Relaxed structures: Rh(001) on CaMoO4(001) (scheelite structure)

The metal film is strained to fit the substrate, and the learned potential PET-MAD placed it. DFT then relaxed the substrate's upper half and the film's two nearest planes, with the rest of the film rigid.

The strained film alone (60 Rh atoms), relaxed in r2SCAN+rVV10:
60
Lattice="-10.404 0 0 -5.202 -10.404 0 0 0 29.1445" pbc="T T F"
Rh -11.845 -6.337 17.544
Rh -12.289 -3.838 17.541
Rh -2.573 -1.348 17.547
Rh -8.46 -9.268 17.566
Rh -11.063 -8.618 17.84
Rh -5.872 -9.848 17.861
Rh -13.699 -9.145 17.882
Rh -6.502 -7.094 17.89
Rh -3.955 -6.339 17.869
Rh -9.726 -4.815 17.864
Rh -7.122 -4.235 17.884
Rh -4.506 -3.498 17.862
Rh -10.367 -2.126 17.851
Rh -7.798 -1.483 17.877
Rh -5.181 -0.778 17.858
Rh -7.999 -5.939 19.649
Rh -12.107 -10.183 19.679
Rh -7.286 -8.721 19.746
Rh -4.854 -8.056 19.668
Rh -12.797 -7.429 19.696
Rh -10.377 -6.69 19.681
Rh -5.538 -5.28 19.653
Rh -3.08 -4.643 19.703
Rh -8.655 -3.183 19.686
Rh -6.212 -2.521 19.661
Rh -9.351 -0.421 19.687
Rh -9.672 -9.494 19.776
Rh -11.1 -3.823 19.778
Rh -3.785 -1.844 19.761
Rh -1.379 -1.099 19.781
Rh -5.705 -9.798 21.578
Rh -13.682 -9.104 21.578
Rh -11.254 -8.411 21.578
Rh -8.826 -7.717 21.578
Rh -6.399 -7.024 21.578
Rh -3.971 -6.33 21.578
Rh -11.948 -5.636 21.578
Rh -9.52 -4.943 21.578
Rh -7.092 -4.249 21.578
Rh -4.665 -3.556 21.578
Rh -2.237 -2.862 21.578
Rh -10.214 -2.168 21.578
Rh -7.786 -1.475 21.578
Rh -5.358 -0.781 21.578
Rh -2.931 -0.088 21.578
Rh -12.121 -10.145 23.472
Rh -9.693 -9.451 23.472
Rh -7.266 -8.758 23.472
Rh -4.838 -8.064 23.472
Rh -12.815 -7.37 23.472
Rh -10.387 -6.677 23.472
Rh -7.959 -5.983 23.472
Rh -5.532 -5.29 23.472
Rh -3.104 -4.596 23.472
Rh -11.081 -3.902 23.472
Rh -8.653 -3.209 23.472
Rh -6.225 -2.515 23.472
Rh -3.798 -1.822 23.472
Rh -1.37 -1.128 23.472
Rh -9.347 -0.434 23.472

The substrate's slab alone (16 Ca, 16 Mo and 64 O atoms), relaxed in r2SCAN+rVV10:
96
Lattice="-10.404 0 0 -5.202 -10.404 0 0 0 29.1445" pbc="T T F"
O -11.268 -8.961 5.5
O -6.066 -8.961 5.5
O -9.537 -6.645 5.501
O -4.335 -6.645 5.501
O -11.268 -3.759 5.5
O -6.066 -3.759 5.5
O -9.537 -1.443 5.501
O -4.335 -1.443 5.501
Mo -10.402 -7.803 6.484
Mo -5.2 -7.803 6.484
Ca -13.004 -5.202 6.517
Ca -7.801 -5.202 6.517
Mo -10.402 -2.601 6.484
Mo -5.2 -2.601 6.484
Ca -7.801 0 6.517
Ca -2.599 0 6.517
O -14.313 -8.691 7.385
O -9.111 -8.691 7.385
O -11.694 -6.915 7.385
O -6.492 -6.915 7.385
O -9.111 -3.49 7.385
O -3.909 -3.49 7.385
O -6.492 -1.713 7.385
O -1.29 -1.713 7.385
O -11.654 -9.564 8.303
O -6.452 -9.564 8.303
O -9.152 -6.043 8.304
O -3.95 -6.043 8.304
O -11.654 -4.362 8.303
O -6.452 -4.362 8.303
O -9.152 -0.841 8.304
O -3.95 -0.841 8.304
Ca -13.004 -7.803 9.239
Ca -7.802 -7.803 9.239
Ca -7.802 -2.601 9.239
Ca -2.6 -2.601 9.239
Mo -10.403 -5.202 9.254
Mo -5.201 -5.202 9.254
Mo -10.403 0 9.254
Mo -5.201 0 9.254
O -14.812 -9.142 10.218
O -9.61 -9.142 10.218
O -11.198 -6.464 10.218
O -5.996 -6.464 10.218
O -9.61 -3.94 10.218
O -4.408 -3.94 10.218
O -5.996 -1.262 10.218
O -0.794 -1.262 10.218
O -12.204 -9.164 11.126
O -7.002 -9.164 11.126
O -8.605 -6.442 11.125
O -3.403 -6.442 11.125
O -12.204 -3.962 11.126
O -7.002 -3.962 11.126
O -8.605 -1.24 11.125
O -3.403 -1.24 11.125
Ca -10.403 -7.803 12.098
Ca -5.201 -7.803 12.098
Mo -7.803 -5.202 12.104
Mo -2.601 -5.202 12.104
Ca -10.403 -2.601 12.098
Ca -5.201 -2.601 12.098
Mo -7.803 0 12.104
Mo -2.6 0 12.104
O -14.256 -9.55 13.045
O -9.054 -9.55 13.045
O -11.752 -6.056 13.044
O -6.55 -6.056 13.044
O -9.054 -4.348 13.045
O -3.852 -4.348 13.045
O -6.55 -0.855 13.044
O -1.348 -0.855 13.044
O -11.717 -8.701 13.953
O -6.515 -8.701 13.953
O -9.088 -6.905 13.951
O -3.886 -6.905 13.951
O -11.717 -3.499 13.953
O -6.515 -3.499 13.953
O -9.088 -1.703 13.951
O -3.886 -1.703 13.951
Ca -10.403 -5.202 14.825
Ca -5.201 -5.202 14.825
Ca -5.201 0 14.825
Ca 0.001 0 14.825
Mo -13.004 -7.803 14.852
Mo -7.802 -7.803 14.852
Mo -7.802 -2.601 14.852
Mo -2.6 -2.601 14.852
O -13.875 -8.953 15.838
O -8.673 -8.953 15.838
O -12.134 -6.651 15.838
O -6.932 -6.651 15.838
O -8.673 -3.751 15.838
O -3.471 -3.751 15.838
O -6.932 -1.449 15.838
O -1.73 -1.449 15.838

The strained film alone (60 Rh atoms), relaxed in r2SCAN+rVV10:
60
Lattice="-10.404 0 0 -5.202 -10.404 0 0 0 29.1445" pbc="T T F"
Rh -5.663 -9.855 18.191
Rh -13.639 -9.161 18.191
Rh -11.212 -8.468 18.191
Rh -8.784 -7.774 18.191
Rh -6.357 -7.08 18.191
Rh -3.929 -6.387 18.191
Rh -11.905 -5.693 18.191
Rh -9.478 -5 18.191
Rh -7.05 -4.306 18.191
Rh -4.623 -3.613 18.191
Rh -2.195 -2.919 18.191
Rh -10.171 -2.225 18.191
Rh -7.744 -1.532 18.191
Rh -5.316 -0.838 18.191
Rh -2.889 -0.145 18.191
Rh -12.078 -10.201 20.011
Rh -9.65 -9.508 20.011
Rh -7.223 -8.814 20.011
Rh -4.795 -8.12 20.011
Rh -12.771 -7.427 20.011
Rh -10.344 -6.733 20.011
Rh -7.916 -6.04 20.011
Rh -5.489 -5.346 20.011
Rh -3.061 -4.652 20.011
Rh -11.037 -3.959 20.011
Rh -8.61 -3.265 20.011
Rh -6.182 -2.572 20.011
Rh -3.755 -1.878 20.011
Rh -1.327 -1.185 20.011
Rh -9.303 -0.491 20.011
Rh -5.662 -9.854 21.897
Rh -13.639 -9.161 21.897
Rh -11.211 -8.467 21.897
Rh -8.783 -7.774 21.897
Rh -6.356 -7.08 21.897
Rh -3.928 -6.387 21.897
Rh -11.904 -5.693 21.897
Rh -9.477 -4.999 21.897
Rh -7.049 -4.306 21.897
Rh -4.622 -3.612 21.897
Rh -2.194 -2.919 21.897
Rh -10.171 -2.225 21.897
Rh -7.743 -1.531 21.897
Rh -5.315 -0.838 21.897
Rh -2.888 -0.144 21.897
Rh -12.078 -10.201 23.791
Rh -9.65 -9.508 23.791
Rh -7.223 -8.814 23.791
Rh -4.795 -8.121 23.791
Rh -12.771 -7.427 23.791
Rh -10.344 -6.733 23.791
Rh -7.916 -6.04 23.791
Rh -5.489 -5.346 23.791
Rh -3.061 -4.653 23.791
Rh -11.038 -3.959 23.791
Rh -8.61 -3.265 23.791
Rh -6.182 -2.572 23.791
Rh -3.755 -1.878 23.791
Rh -1.327 -1.185 23.791
Rh -9.303 -0.491 23.791
